Relaxed crystal structures

Er2NiGe (P21/m), relaxed in r2SCAN:
{"group": "P2_1/m", "cell": {"a": 5.71, "b": 4.083, "c": 7.605, "beta": 110.41}, "sites": [["Er", "2e", 0.2188, 0.25, 0.4458], ["Er", "2e", 0.2249, 0.25, 0.9106], ["Ni", "2e", 0.6329, 0.25, 0.2844], ["Ge", "2e", 0.6635, 0.25, 0.7912]]}

CaPd4Ge2 (P42/mnm), relaxed in r2SCAN:
{"group": "P4_2/mnm", "cell": {"a": 7.904, "c": 3.849}, "sites": [["Ca", "2a", 0, 0, 0], ["Pd", "8i", 0.1721, 0.5766, 0], ["Ge", "4f", 0.274, 0.274, 0]]}

SrPr3Ir2Ge6 (P6/mmm), relaxed in r2SCAN:
{"group": "P6/mmm", "cell": {"a": 8.53, "c": 4.343}, "sites": [["Sr", "1a", 0, 0, 0], ["Pr", "3f", 0.5, 0, 0], ["Ir", "2d", "1/3", "2/3", 0.5], ["Ge", "6m", 0.1702, 0.3404, 0.5]]}

Mg2NiGe (P21/m), relaxed in r2SCAN:
{"group": "P2_1/m", "cell": {"a": 5.301, "b": 4.114, "c": 6.44, "beta": 109.6}, "sites": [["Mg", "2e", 0.122, 0.25, 0.4104], ["Mg", "2e", 0.2438, 0.25, 0.9291], ["Ni", "2e", 0.593, 0.25, 0.352], ["Ge", "2e", 0.6507, 0.25, 0.7475]]}

Er2NiGe (Amm2), relaxed in r2SCAN:
{"group": "Amm2", "cell": {"a": 4.066, "b": 3.868, "c": 10.533}, "sites": [["Er", "2a", 0, 0, 0.138], ["Er", "2b", 0.5, 0, 0.859], ["Ni", "2a", 0, 0, 0.4228], ["Ge", "2b", 0.5, 0, 0.5706]]}
